Relaxed point defects in La3BiO4Se3 (Amm2)

Each is one defect in a periodic cell, named by the atoms that it adds and removes. Nearby atoms may have rearranged, and its site needn't be the most stable one. Unless it was free, the lattice is the bulk crystal's, which may come from another functional.

One La vacancy (Bi5La14O20Se15, charge -3), loosely relaxed in r2SCAN:
54
Lattice="-8.4951 -2.0346 6.6335 -8.4951 -2.0346 -6.6335 8.4951 -8.1382 0" pbc="T T T"
Se -3.016 -8.122 -4.726
Se -5.479 -4.076 -4.722
Se 0.012 -8.071 -4.009
Se -8.507 -4.138 -4.009
La -6.504 -10.2 -2.47
La -1.989 -10.159 -2.528
La -10.501 -6.143 -2.468
La -6.497 -6.125 -2.465
La -1.997 -6.077 -2.465
La 2.007 -6.058 -2.469
La -6.504 -2.039 -2.528
La -1.988 -2.002 -2.468
O -4.173 -10.099 -1.495
O 6.045 -8.144 -1.469
O -4.246 -6.1 -1.522
O -14.537 -4.059 -1.469
O -4.319 -2.102 -1.495
O -8.483 -10.043 -1.344
O -0.008 -2.161 -1.342
O 0.001 -10.17 -1.165
O -10.618 -8.162 -1.173
O -6.342 -8.149 -1.187
O -2.08 -8.112 -1.206
O 2.118 -8.127 -1.242
O -10.611 -4.074 -1.244
O -6.412 -4.09 -1.21
O -2.151 -4.055 -1.186
O 2.126 -4.04 -1.175
O -8.5 -6.17 -1.116
O 0.008 -6.034 -1.117
Bi -4.225 -8.152 -0.296
Bi 4.236 -8.137 -0.311
Bi -12.728 -4.065 -0.311
Bi -4.267 -4.049 -0.295
La -8.485 -8.28 0.004
La 0.015 -8.102 -0.036
La -8.509 -4.099 -0.037
La -0.005 -3.925 0.005
Se -2.943 -10.14 1.819
Se -5.552 -2.058 1.817
Se -5.447 -10.138 1.885
Se -11.478 -6.097 1.913
Se -5.497 -6.104 1.906
Se -2.998 -6.102 1.909
Se 2.983 -6.104 1.915
Se -3.049 -2.064 1.883
Se -8.495 -2.035 2.419
Se -8.493 -6.113 2.455
Se -0.002 -6.099 2.456
La -1.983 -8.17 4.18
La -6.51 -4.031 4.179
O -4.296 -8.071 5.167
O -4.195 -4.13 5.168
Bi -4.246 -6.101 6.359

One Bi vacancy (Bi4La15O20Se15, charge -3), loosely relaxed in r2SCAN:
54
Lattice="-8.4951 -2.0346 6.6335 -8.4951 -2.0346 -6.6335 8.4951 -8.1382 0" pbc="T T T"
Se -5.473 -4.077 -4.769
Se -3.018 -8.195 -4.749
Se -0.021 -8.15 -4.098
Se -8.474 -4.078 -4.15
La -6.491 -6.135 -2.491
La -2.022 -6.134 -2.492
La 2.017 -6.081 -2.491
La -6.465 -2.028 -2.528
La -2.031 -2.045 -2.528
La -6.424 -10.238 -2.383
La -2.058 -10.219 -2.399
La -10.571 -6.046 -2.382
O -4.238 -9.8 -1.73
O -4.252 -6.109 -1.531
O -4.247 -2.038 -1.53
O -10.382 -4.057 -1.274
O -6.367 -4.074 -1.251
O 0.073 -10.144 -1.154
O -10.566 -8.169 -1.158
O -6.426 -8.118 -1.16
O 2.141 -8.126 -1.24
O 6.363 -8.142 -1.247
O -0.001 -6.108 -1.163
O -2.142 -4.088 -1.24
O -0.074 -2.074 -1.152
O -8.53 -10.162 -1.128
O -2.048 -8.108 -1.142
O -8.464 -6.126 -1.13
O 2.042 -4.105 -1.148
Bi -4.241 -8.175 -0.31
Bi 4.262 -8.122 -0.31
Bi -4.266 -4.096 -0.31
La -8.494 -8.142 0.026
La 0.037 -8.138 0
La -8.509 -4.065 -0.013
La -0.037 -4.079 0.002
Se -5.502 -10.163 1.85
Se -3.027 -10.174 1.853
Se 2.983 -6.171 1.882
Se -11.497 -6.109 1.853
Se -5.486 -6.061 1.89
Se -2.996 -6.03 1.892
Se -5.502 -2.031 1.852
Se -2.992 -2.044 1.852
Se -0.027 -10.164 2.471
Se -8.482 -6.111 2.537
Se -0.007 -6.114 2.516
La -2.007 -8.119 4.141
La -6.44 -4.026 4.233
O -4.259 -4.451 4.9
O -4.246 -8.135 5.104
O -6.609 -2.053 5.361
Bi -4.251 -6.074 6.322
La -8.481 -2.05 6.621

One Bi vacancy (Bi4La15O20Se15, charge -2, atomic moments summing to 0.6 μB), loosely relaxed in r2SCAN:
54
Lattice="-8.4951 -2.0346 6.6335 -8.4951 -2.0346 -6.6335 8.4951 -8.1382 0" pbc="T T T"
Se -3.005 -8.13 -4.75
Se -5.448 -4.027 -4.804
Se -8.461 -4.075 -4.154
Se 0.001 -8.144 -4.102
La -6.504 -6.135 -2.476
La -2.012 -6.127 -2.479
La 2.012 -6.082 -2.474
La -6.473 -2.037 -2.489
La -2.027 -2.044 -2.491
La -6.422 -10.244 -2.384
La -2.054 -10.226 -2.393
La -10.572 -6.035 -2.386
O -4.236 -9.794 -1.751
O -4.251 -6.109 -1.539
O -4.248 -2.038 -1.51
O -10.387 -4.057 -1.26
O -10.565 -8.165 -1.163
O -6.427 -8.116 -1.163
O 2.144 -8.123 -1.233
O 6.36 -8.137 -1.238
O 0.001 -6.108 -1.16
O -6.361 -4.082 -1.239
O -2.145 -4.09 -1.228
O -8.524 -10.161 -1.126
O 0.069 -10.143 -1.14
O -2.045 -8.104 -1.147
O -8.468 -6.125 -1.13
O 2.042 -4.11 -1.148
O -0.072 -2.075 -1.143
Bi -4.242 -8.16 -0.352
Bi 4.262 -8.12 -0.309
Bi -4.264 -4.099 -0.308
La -8.495 -8.141 0.027
La 0.034 -8.137 0.011
La -8.507 -4.067 -0.007
La -0.033 -4.078 0.013
Se -5.496 -10.262 1.809
Se -3.069 -10.186 1.836
Se -11.518 -6.039 1.814
Se -5.507 -2.049 1.849
Se -5.482 -6.12 1.89
Se -3.008 -6.077 1.894
Se 3.014 -6.142 1.892
Se -3.005 -2.025 1.853
Se -0.055 -10.179 2.471
Se -8.497 -6.113 2.532
Se 0.004 -6.113 2.517
La -1.992 -8.114 4.161
La -6.445 -4.025 4.234
O -4.261 -4.456 4.88
O -4.245 -8.137 5.097
O -6.608 -2.055 5.364
Bi -4.25 -6.086 6.285
La -8.481 -2.049 6.625

One O vacancy (Bi5La15O19Se15, charge +2), loosely relaxed in r2SCAN:
54
Lattice="-8.4951 -2.0346 6.6335 -8.4951 -2.0346 -6.6335 8.4951 -8.1382 0" pbc="T T T"
Se -2.989 -8.125 -4.791
Se -5.443 -4.047 -4.734
Se -0.051 -8.146 -4.154
Se -8.478 -4.067 -4.154
La -6.619 -2.034 -2.553
La -6.488 -10.197 -2.501
La -2.061 -10.195 -2.509
La -10.494 -6.078 -2.501
La -6.458 -6.076 -2.482
La -2.017 -6.096 -2.477
La 2.026 -6.111 -2.48
O -4.26 -10.189 -1.511
O -4.239 -6.148 -1.458
O -8.519 -10.191 -1.177
O -0.02 -10.171 -1.213
O -6.369 -8.151 -1.249
O -2.134 -8.152 -1.234
O 2.164 -8.189 -1.247
O 6.324 -8.205 -1.241
O -10.61 -8.123 -1.243
O -8.46 -6.087 -1.181
O 0.005 -6.102 -1.17
O -14.87 -4.072 -1.221
O -10.606 -4.067 -1.216
O 2.142 -4.055 -1.236
O -6.311 -4.001 -1.249
O -2.158 -4.017 -1.235
O 0.028 -2.039 -1.212
Bi -4.258 -8.232 -0.284
Bi -12.74 -4.069 -0.278
Bi 4.229 -7.838 -0.104
Bi -4.222 -4.371 -0.1
La -8.487 -8.137 -0.034
La -0.024 -8.146 -0.023
La -8.481 -4.06 -0.028
La 0.035 -4.061 -0.018
Se -5.508 -6.111 1.838
Se -2.919 -6.094 1.821
Se 2.917 -6.097 1.82
Se -5.495 -2.032 1.802
Se -3.004 -2.042 1.798
Se -5.542 -10.19 1.866
Se -3.044 -10.198 1.899
Se -11.441 -6.087 1.872
Se -8.447 -6.104 2.485
Se -0.003 -6.11 2.472
Se -8.517 -2.043 2.482
La -10.371 -4.07 4.088
La -6.427 -4.047 4.123
La -2.027 -8.162 4.156
O -4.227 -4.049 5.12
O -4.247 -8.09 5.177
Bi -4.228 -6.006 6.346
La -8.497 -2.046 6.61

One O vacancy (Bi5La15O19Se15, charge +4), loosely relaxed in r2SCAN:
54
Lattice="-8.4951 -2.0346 6.6335 -8.4951 -2.0346 -6.6335 8.4951 -8.1382 0" pbc="T T T"
Se -2.53 -8.127 -4.888
Se -5.818 -4.077 -4.908
Se -3.353 -4.022 -4.718
Se -5.005 -8.126 -4.58
Se 0.525 -8.163 -4.334
Se -8.587 -4.046 -4.162
La -2.158 -10.153 -2.46
La -6.466 -9.997 -2.516
La -10.632 -6.167 -2.481
La -6.496 -6.086 -2.453
La -2.142 -6.064 -2.494
La -2.138 -2.048 -2.503
La 1.958 -6.109 -2.447
La -6.482 -2.028 -2.412
O -4.338 -10.169 -1.393
O 6.246 -8.118 -1.356
O -4.313 -6.044 -1.434
O -4.301 -2.023 -1.427
O -0.103 -10.154 -1.26
O -10.639 -8.19 -1.265
O -2.247 -8.115 -1.313
O -8.47 -10.306 -1.237
O -6.411 -8.105 -1.171
O -8.566 -6.114 -1.212
O -0.124 -6.109 -1.215
O -10.691 -4.104 -1.243
O -6.43 -4.055 -1.185
O 2.033 -4.135 -1.157
O -2.205 -4.047 -1.238
O -0.002 -1.914 -1.199
O 2.054 -8.131 -1.103
Bi 4.136 -8.087 -0.293
Bi -4.298 -4.089 -0.255
Bi -4.29 -8.114 -0.22
La -8.56 -8.144 -0.049
La -0.169 -8.133 -0.032
La -8.558 -4.081 -0.035
La -0.109 -4.068 -0.029
Bi -12.493 -3.907 -0.035
La 8.07 -8.14 0.067
Se -2.421 -10.272 1.566
Se -2.365 -2.047 1.683
Se -3.047 -6.109 1.841
Se -5.541 -6.121 1.895
Se -5.502 -10.178 1.989
Se -7.709 -2.052 2.261
Se -5.266 -2.047 2.321
Se 0.189 -6.1 2.43
Se -8.641 -6.114 2.455
La -2.104 -8.121 4.091
La -6.471 -4.262 4.146
O -4.294 -8.158 5.142
O -4.326 -4.207 5.126
Bi -4.299 -6.106 6.345

One O vacancy (Bi5La15O19Se15, charge -2), loosely relaxed in r2SCAN:
54
Lattice="-8.4951 -2.0346 6.6335 -8.4951 -2.0346 -6.6335 8.4951 -8.1382 0" pbc="T T T"
Se -3.12 -8.098 -4.749
Se -5.179 -3.999 -4.616
Se -0.192 -8.152 -4.116
Se -8.097 -4.1 -4.094
La -6.528 -10.162 -2.485
La -2.043 -10.162 -2.522
La -10.454 -6.111 -2.486
La -1.92 -2.068 -2.515
La -6.572 -2.001 -2.513
La -6.388 -6.093 -2.438
La -2.046 -6.105 -2.433
La 2.057 -6.1 -2.429
O -4.268 -10.206 -1.568
O -4.219 -6.349 -1.596
O 2.03 -8.171 -1.295
O -14.86 -4.084 -1.283
O -10.616 -4.057 -1.284
O -2.024 -4.036 -1.294
O -6.417 -8.187 -1.199
O -2.093 -8.208 -1.168
O 6.387 -8.199 -1.219
O -10.56 -8.089 -1.197
O -6.384 -4.008 -1.214
O 2.095 -3.998 -1.171
O -8.545 -2.047 -1.211
O 0.055 -2.023 -1.215
O -8.509 -10.199 -1.13
O -8.472 -6.079 -1.131
O 0.002 -6.105 -1.107
Bi -4.233 -8.121 -0.294
Bi -12.74 -4.054 -0.32
Bi 4.309 -8.568 -0.105
Bi -4.292 -3.641 -0.121
La 0.056 -8.158 0.02
La -8.488 -8.139 0.018
La -8.438 -4.035 0.011
La -0.041 -4.05 0.019
La -0.049 -0.036 0.009
Se -6.02 -2.078 1.467
Se -2.464 -1.984 1.464
Se -5.805 -10.218 1.79
Se -11.187 -6.059 1.794
Se -5.391 -6.148 1.877
Se -2.905 -6.148 1.853
Se 2.896 -6.062 1.862
Se -3.314 -10.242 2.009
Se -0.387 -10.155 2.538
Se -8.304 -6.101 2.518
Se -0.003 -6.11 2.567
La -6.446 -4.079 4.11
La -2.1 -8.149 4.194
O -4.265 -7.872 5.024
O -4.216 -4.061 5.058
Bi -4.245 -6.093 6.326

One O vacancy (Bi5La15O19Se15, charge -4), loosely relaxed in r2SCAN:
54
Lattice="-8.4951 -2.0346 6.6335 -8.4951 -2.0346 -6.6335 8.4951 -8.1382 0" pbc="T T T"
La 0.035 -10.158 -6.602
Se -3.28 -8.153 -4.657
Se -5.223 -4.006 -4.627
Se -8.073 -4.101 -4.193
Se -0.389 -8.096 -4.033
La -6.676 -1.974 -2.588
La -2.15 -10.191 -2.538
La -2.184 -6.066 -2.476
La -6.477 -10.119 -2.431
La -10.568 -6.156 -2.419
La 1.958 -6.112 -2.395
La -6.442 -6.035 -2.376
O -4.299 -6.296 -1.553
O -4.287 -10.116 -1.468
O -10.589 -4.084 -1.375
O -0.147 -10.158 -1.269
O -2.173 -3.912 -1.33
O -8.497 -10.187 -1.183
O 1.844 -8.185 -1.237
O -6.436 -8.117 -1.177
O -2.215 -8.142 -1.217
O -6.499 -3.902 -1.199
O 0.051 -2.043 -1.155
O -10.539 -8.225 -1.11
O -8.514 -6.108 -1.103
O -0.154 -6.085 -1.113
O -14.85 -4.088 -1.139
O 1.993 -4.142 -1.067
Bi 4.239 -8.531 -0.928
Bi -4.267 -8.073 -0.212
Bi -4.241 -3.477 -0.135
La -0.186 -8.16 -0.004
La -0.141 -4.064 0.033
La -8.631 -4.025 -0.043
Bi -12.841 -3.712 0.01
La -8.47 -8.17 0.056
Se -6.016 -10.291 1.489
Se -2.328 -10.211 1.541
Se -2.478 -2.187 1.702
Se -11.22 -6.09 1.763
Se -3.03 -6.162 1.872
Se -5.513 -6.148 1.907
Se 2.76 -6.106 1.899
Se -5.19 -2.124 2.244
Se -7.81 -2.083 2.359
Se -8.35 -6.109 2.576
Se -0.13 -6.147 2.58
La -10.278 -4.049 3.974
La -2.07 -8.145 4.148
La -6.36 -4.15 4.281
O -4.279 -7.802 4.88
O -4.213 -4.393 5.069
O -1.881 -10.234 5.258
Bi -4.235 -6.193 6.359

One O vacancy (Bi5La15O19Se15, charge +1, atomic moments summing to 0.5 μB), loosely relaxed in r2SCAN:
54
Lattice="-8.4951 -2.0346 6.6335 -8.4951 -2.0346 -6.6335 8.4951 -8.1382 0" pbc="T T T"
Se -3.018 -8.14 -4.79
Se -5.463 -4.056 -4.746
Se -0.026 -8.155 -4.138
Se -8.486 -4.054 -4.139
La -6.473 -10.175 -2.504
La -2.064 -10.173 -2.504
La -10.51 -6.098 -2.505
La -6.474 -6.086 -2.489
La -2.019 -6.096 -2.486
La 2.026 -6.11 -2.49
La -6.575 -2.036 -2.507
La -1.913 -2.033 -2.504
O -4.259 -10.169 -1.5
O -4.245 -6.092 -1.49
O -8.491 -10.177 -1.173
O -0.03 -10.17 -1.197
O 2.104 -8.171 -1.236
O 6.4 -8.176 -1.226
O -10.61 -8.139 -1.235
O -6.372 -8.135 -1.236
O -2.133 -8.135 -1.226
O -8.49 -6.101 -1.175
O 0.006 -6.104 -1.171
O -14.854 -4.069 -1.238
O -10.622 -4.068 -1.234
O 2.143 -4.07 -1.235
O -6.395 -4.033 -1.232
O -2.09 -4.036 -1.229
O 0.04 -2.039 -1.196
Bi -4.255 -8.172 -0.285
Bi -12.738 -4.068 -0.283
Bi 4.247 -8.028 -0.239
Bi -4.237 -4.174 -0.242
La -8.49 -8.139 -0.018
La -0.024 -8.138 -0.011
La -16.958 -4.071 -0.018
La -8.515 -4.068 -0.018
La 0.041 -4.07 -0.01
Se -5.486 -6.104 1.838
Se -2.964 -6.099 1.84
Se 2.956 -6.104 1.831
Se -5.49 -2.029 1.818
Se -2.999 -2.037 1.816
Se -5.525 -10.184 1.875
Se -3.026 -10.189 1.891
Se -11.46 -6.088 1.877
Se -8.471 -6.098 2.497
Se -0.004 -6.115 2.497
Se -8.503 -2.051 2.497
La -2.015 -8.156 4.147
La -6.428 -4.063 4.124
O -4.242 -8.147 5.144
O -4.229 -4.069 5.129
Bi -4.23 -6.065 6.346

One O vacancy (Bi5La15O19Se15, charge +3, atomic moments summing to 0.7 μB), loosely relaxed in r2SCAN:
54
Lattice="-8.4951 -2.0346 6.6335 -8.4951 -2.0346 -6.6335 8.4951 -8.1382 0" pbc="T T T"
Se -2.608 -8.12 -4.871
Se -5.732 -4.075 -4.822
Se -5.109 -8.125 -4.614
Se 0.389 -8.155 -4.268
Se -8.456 -4.065 -4.154
La -2.127 -10.168 -2.474
La -6.465 -10.023 -2.527
La -10.597 -6.148 -2.493
La -2.11 -6.062 -2.494
La -2.093 -2.047 -2.511
La -6.493 -6.08 -2.45
La 1.972 -6.103 -2.437
La -6.499 -2.045 -2.424
O -4.287 -6.05 -1.456
O -4.289 -2.033 -1.466
O -4.328 -10.175 -1.442
O 6.245 -8.133 -1.354
O -10.62 -8.191 -1.275
O -2.218 -8.118 -1.314
O -2.175 -4.033 -1.256
O -8.467 -10.306 -1.197
O -0.095 -10.166 -1.217
O -6.409 -8.116 -1.188
O -8.557 -6.108 -1.187
O -0.106 -6.104 -1.195
O -10.678 -4.096 -1.223
O -6.416 -4.056 -1.157
O 2.043 -4.107 -1.165
O 0.007 -1.915 -1.175
O 2.055 -8.137 -1.123
Bi -4.283 -8.104 -0.259
Bi 4.136 -8.121 -0.283
Bi -4.278 -4.052 -0.25
Bi -12.518 -3.924 -0.052
La -8.544 -8.158 -0.049
La -0.146 -8.134 -0.023
La -8.531 -4.075 -0.014
La -0.087 -4.05 -0.027
La 8.028 -8.155 0.104
Se -2.647 -10.272 1.6
Se -2.956 -6.121 1.827
Se -11.674 -6.037 1.822
Se -2.619 -2.02 1.755
Se -5.464 -6.161 1.9
Se -5.554 -10.173 1.962
Se -5.31 -2.032 2.163
Se 0.21 -6.099 2.439
Se -8 -2.028 2.396
Se -8.515 -6.113 2.465
La -2.074 -8.13 4.105
La -6.465 -4.235 4.115
O -4.28 -8.151 5.125
O -4.312 -4.226 5.068
Bi -4.287 -6.102 6.322

One O vacancy (Bi5La15O19Se15, charge -1, atomic moments summing to 0.7 μB), loosely relaxed in r2SCAN:
54
Lattice="-8.4951 -2.0346 6.6335 -8.4951 -2.0346 -6.6335 8.4951 -8.1382 0" pbc="T T T"
Se -3.094 -8.105 -4.759
Se -5.282 -4.006 -4.665
Se -0.12 -8.157 -4.124
Se -8.249 -4.081 -4.125
La -6.502 -10.15 -2.481
La -2.063 -10.148 -2.5
La -10.482 -6.121 -2.484
La -6.405 -6.1 -2.451
La -1.912 -2.072 -2.525
La -6.575 -1.996 -2.527
La -2.053 -6.102 -2.439
La 2.063 -6.105 -2.44
O -4.233 -6.297 -1.585
O -4.268 -10.188 -1.544
O 2.078 -8.185 -1.263
O -14.867 -4.08 -1.27
O -10.612 -4.058 -1.269
O -2.061 -4.023 -1.262
O -0.039 -10.176 -1.208
O -6.413 -8.167 -1.198
O -2.093 -8.179 -1.175
O 6.391 -8.209 -1.225
O -10.57 -8.108 -1.2
O -6.385 -3.998 -1.225
O 2.099 -4.027 -1.179
O 0.047 -2.032 -1.206
O -8.505 -10.195 -1.147
O -8.479 -6.082 -1.148
O 0.005 -6.106 -1.128
Bi -4.239 -8.099 -0.293
Bi -12.741 -4.062 -0.315
Bi 4.297 -8.525 -0.189
Bi -4.288 -3.68 -0.196
La -8.492 -8.139 0.005
La 0.039 -8.142 0.004
La -0.025 -4.066 0.006
La -8.47 -4.048 -0.01
La -0.018 -0.021 -0.012
Se -5.857 -2.053 1.622
Se -2.621 -2.014 1.626
Se -5.71 -10.195 1.82
Se -11.273 -6.078 1.822
Se -5.413 -6.142 1.873
Se -2.93 -6.125 1.855
Se 2.921 -6.083 1.852
Se -3.206 -10.234 1.96
Se -0.242 -10.166 2.509
Se -8.373 -6.1 2.51
Se -0.003 -6.11 2.545
La -6.43 -4.091 4.129
La -2.086 -8.144 4.181
O -4.254 -7.935 5.044
O -4.22 -4.061 5.082
Bi -4.243 -6.129 6.333

One O vacancy (Bi5La15O19Se15, charge -3, atomic moments summing to 0.7 μB), loosely relaxed in r2SCAN:
54
Lattice="-8.4951 -2.0346 6.6335 -8.4951 -2.0346 -6.6335 8.4951 -8.1382 0" pbc="T T T"
La 0.036 -10.161 -6.596
Se -3.27 -8.137 -4.663
Se -5.223 -4.016 -4.632
Se -8.102 -4.077 -4.162
Se -0.357 -8.092 -4.026
La -2.14 -10.184 -2.545
La -10.565 -6.136 -2.459
La -2.17 -6.077 -2.48
La -6.641 -1.988 -2.528
La -6.477 -10.109 -2.421
La 1.956 -6.112 -2.411
La -6.455 -6.047 -2.383
O -4.283 -10.112 -1.468
O -4.297 -6.249 -1.522
O -10.6 -4.077 -1.392
O -0.127 -10.149 -1.261
O -2.164 -3.946 -1.318
O -8.505 -10.195 -1.176
O -10.552 -8.215 -1.151
O 1.937 -8.178 -1.21
O -6.434 -8.117 -1.164
O -2.212 -8.143 -1.216
O -14.845 -4.079 -1.156
O -6.502 -3.935 -1.175
O 0.047 -2.028 -1.174
O -8.534 -6.117 -1.114
O -0.126 -6.088 -1.115
O 2.012 -4.135 -1.098
Bi 4.259 -8.487 -0.607
Bi -4.268 -8.07 -0.217
Bi -4.238 -3.598 -0.19
La -8.487 -8.167 0.05
La -0.179 -8.152 -0.006
La -0.113 -4.057 0.034
La -8.653 -4.041 -0.047
Bi -12.847 -3.717 -0.002
Se -5.957 -10.316 1.54
Se -2.493 -2.123 1.537
Se -2.325 -10.227 1.596
Se -11.225 -6.08 1.76
Se -5.512 -6.163 1.905
Se -3.026 -6.139 1.866
Se 2.764 -6.101 1.873
Se -5.315 -2.069 2.124
Se -7.853 -2.064 2.327
Se -8.36 -6.089 2.563
Se -0.117 -6.136 2.56
La -10.309 -4.062 4.024
La -2.057 -8.144 4.138
La -6.358 -4.14 4.254
O -4.274 -7.937 4.941
O -4.21 -4.4 5.025
O -1.962 -10.222 5.283
Bi -4.231 -6.197 6.328

One Se vacancy (Bi5La15O20Se14, charge -2), loosely relaxed in r2SCAN:
54
Lattice="-8.4951 -2.0346 6.6335 -8.4951 -2.0346 -6.6335 8.4951 -8.1382 0" pbc="T T T"
Se -2.394 -8.297 -5.106
Se -5.706 -4.077 -4.802
Se 0.636 -8.106 -4.262
Se -8.762 -4.076 -4.199
La -6.371 -10.19 -2.573
La -2.06 -10.184 -2.54
La -10.63 -6.067 -2.526
La -6.529 -6.066 -2.482
La -2.02 -6.074 -2.475
La 2.116 -6.134 -2.441
La -6.397 -2.027 -2.432
La -2.024 -2.037 -2.425
O -4.267 -6.082 -1.552
O -4.208 -2.293 -1.573
O -4.224 -10.109 -1.457
O -8.422 -10.161 -1.282
O -6.359 -8.131 -1.304
O -2.138 -8.107 -1.311
O -0.038 -10.157 -1.227
O 2.122 -8.179 -1.167
O -10.642 -8.122 -1.201
O -8.532 -6.109 -1.207
O 0.019 -6.108 -1.242
O -6.438 -4.086 -1.186
O -14.8 -4.023 -1.218
O -10.646 -4.05 -1.235
O 0.095 -2.05 -1.18
O -2.064 -4.11 -1.074
Bi -4.247 -8.101 -0.3
Bi -12.729 -4.036 -0.248
Bi -4.233 -4.038 -0.244
La -8.516 -8.167 -0.056
La -8.469 -12.178 -0.028
La 0.04 -8.126 -0.01
La 0.152 -4.094 -0.012
La -8.552 -4.047 -0.018
Bi 4.261 -7.854 0.108
Se 2.502 -6.272 1.51
Se -2.488 -10.178 1.722
Se -5.799 -6.125 1.762
Se -5.052 -10.154 2.02
Se -11.678 -6.11 1.952
Se -3.272 -6.125 2.011
Se -7.939 -2.041 2.332
Se -4.104 -1.997 2.331
Se -8.765 -6.114 2.461
Se -0.447 -6.078 2.489
La -6.359 -4.041 4.131
La -2.015 -8.198 4.16
O -4.191 -8.119 5.189
O -6.304 -6.096 5.347
O -4.24 -4.086 5.252
O -1.978 -10.212 5.363
Bi -4.185 -6.152 6.432

One Se vacancy (Bi5La15O20Se14, charge -4), loosely relaxed in r2SCAN:
54
Lattice="-8.4951 -2.0346 6.6335 -8.4951 -2.0346 -6.6335 8.4951 -8.1382 0" pbc="T T T"
La -8.492 -2.04 -6.562
Se -2.969 -8.084 -4.798
Se -5.534 -4.12 -4.791
Se -0.1 -8.069 -4.044
Se -8.396 -4.162 -4.04
La -6.384 -10.229 -2.466
La -2.013 -10.18 -2.502
La -10.442 -6.109 -2.463
La 1.95 -6.105 -2.465
La -6.477 -2.033 -2.496
La -2.108 -1.987 -2.464
La -6.414 -6.084 -2.419
La -2.075 -6.132 -2.423
O -4.206 -10.374 -1.63
O -4.284 -1.825 -1.643
O -4.243 -6.094 -1.42
O -2.058 -8.166 -1.268
O 2.043 -8.105 -1.256
O -10.542 -4.109 -1.254
O -6.442 -4.05 -1.269
O -8.45 -10.223 -1.152
O -6.257 -8.198 -1.19
O -10.519 -8.113 -1.169
O 2.026 -4.101 -1.172
O -2.227 -4.017 -1.189
O -8.495 -2.04 -1.231
O -0.038 -1.994 -1.156
O -8.447 -6.145 -1.109
O -0.045 -6.073 -1.11
Bi 4.288 -8.25 -0.243
Bi -12.773 -3.968 -0.245
La -0.045 -8.182 0.013
Bi -4.324 -8.086 -0.022
Bi -4.168 -4.173 -0.029
La -8.447 -4.033 0.015
La -8.341 -8.153 0.059
La -0.144 -4.063 0.059
Se -5.588 -10.387 1.49
Se -5.926 -6.512 1.541
Se -2.544 -5.709 1.546
Se -2.902 -1.798 1.498
Se -1.85 -10.064 1.817
Se -6.655 -2.146 1.828
Se 3.051 -6.162 1.907
Se -11.553 -6.039 1.906
Se 0.242 -6.26 2.701
Se -8.733 -5.973 2.694
La -1.999 -8.059 4.155
La -6.491 -4.157 4.152
O -4.248 -7.894 4.908
O -4.244 -4.305 4.919
O -2.094 -10.068 5.392
O -6.394 -2.147 5.387
Bi -4.244 -6.107 6.25

One Se vacancy (Bi5La15O20Se14, charge -3, atomic moments summing to 0.7 μB), loosely relaxed in r2SCAN:
54
Lattice="-8.4951 -2.0346 6.6335 -8.4951 -2.0346 -6.6335 8.4951 -8.1382 0" pbc="T T T"
La -8.477 -2.038 -6.581
Se -3.038 -8.125 -4.768
Se -5.466 -4.085 -4.769
Se -0.165 -8.091 -4.058
Se -8.345 -4.136 -4.064
La -6.398 -10.189 -2.46
La -2.017 -10.192 -2.516
La -10.475 -6.097 -2.461
La -2.062 -6.135 -2.45
La 1.984 -6.12 -2.463
La -6.471 -2.022 -2.51
La -2.083 -2.031 -2.462
La -6.427 -6.079 -2.45
O -4.267 -1.956 -1.553
O -4.213 -10.235 -1.53
O -4.243 -6.097 -1.456
O 2.069 -8.127 -1.272
O -10.562 -4.09 -1.274
O -8.462 -10.228 -1.195
O -6.299 -8.154 -1.198
O -2.126 -8.171 -1.239
O -10.513 -8.131 -1.176
O 6.372 -8.083 -1.23
O -14.839 -4.13 -1.225
O -2.18 -4.056 -1.193
O 2.028 -4.092 -1.179
O -6.367 -4.042 -1.238
O -8.492 -2.04 -1.248
O -0.017 -1.99 -1.192
O -8.456 -6.121 -1.117
O -0.032 -6.099 -1.117
Bi 4.295 -8.342 -0.166
Bi -4.246 -8.098 -0.114
Bi -4.237 -4.154 -0.116
Bi -12.761 -3.852 -0.14
La -8.377 -8.151 0.027
La -0.027 -8.193 0.014
La -0.099 -4.069 0.027
La -8.465 -4.025 0.015
Se -5.655 -10.277 1.544
Se -5.789 -6.232 1.644
Se -2.693 -5.967 1.644
Se -2.896 -1.908 1.567
Se -1.894 -10.161 1.771
Se -6.681 -2.062 1.81
Se -11.464 -6.072 1.88
Se 2.963 -6.141 1.877
Se 0.138 -6.192 2.624
Se -8.634 -6.045 2.615
La -2.041 -8.087 4.149
La -6.439 -4.127 4.154
O -4.251 -7.898 4.915
O -4.231 -4.314 4.925
Bi -4.241 -6.109 6.256

One interstitial La atom (Bi5La16O20Se15, charge +3), loosely relaxed in r2SCAN:
56
Lattice="-8.4951 -2.0346 6.6335 -8.4951 -2.0346 -6.6335 8.4951 -8.1382 0" pbc="T T T"
La -8.457 -2.093 -6.6
Se -2.496 -8.152 -4.865
Se -5.673 -4.009 -4.902
Se -0.115 -8.127 -4.246
Se -8.762 -4.148 -4.199
La -6.681 -5.932 -2.63
La -1.864 -10.371 -2.5
La 2.132 -6.082 -2.468
La -1.842 -5.915 -2.519
La -6.383 -2.066 -2.503
La -4.258 -8.151 -2.371
La -10.58 -6.095 -2.347
La -2.025 -2.079 -2.345
O -4.294 -10.403 -1.837
O -4.248 -5.903 -1.816
O -6.462 -8.144 -1.557
O -4.256 -2.107 -1.451
O -2.04 -8.143 -1.402
O 2.172 -8.161 -1.32
O -6.394 -4.077 -1.282
O 2.213 -4.056 -1.263
O -8.494 -6.074 -1.181
O 0.119 -6.078 -1.222
O -8.407 -2.071 -1.216
O 0.061 -2.065 -1.163
O -8.504 -10.209 -1.13
O 6.371 -8.197 -1.083
O -10.583 -8.108 -1.104
O -10.564 -4.066 -1.102
O -2.037 -4.088 -1.086
Bi -4.261 -4.144 -0.36
Bi -12.805 -4.038 -0.389
Bi 4.211 -8.19 -0.198
La 0.046 -8.144 -0.141
La -8.352 -8.108 -0.045
La -8.417 -4.078 0.041
La 0.144 -4.074 0.019
Bi -4.147 -8.104 0.748
Se 2.731 -6.092 1.641
Se -5.718 -10.178 1.713
Se -5.78 -6.185 1.666
Se -5.786 -2.131 1.724
Se -11.643 -5.99 1.938
Se -2.71 -6.084 2.003
Se -3.279 -2.144 1.964
Se -2.871 -10.216 2.05
Se -0.334 -10.139 2.408
Se -0.264 -6.165 2.376
Se -8.725 -6.012 2.481
La 1.786 -8.306 4.03
La -6.461 -4.106 4.125
La -2.082 -8.146 4.38
O -4.25 -8.153 5.242
O -4.288 -4.015 5.162
O -6.45 -2.069 5.327
Bi -4.266 -6.071 6.471
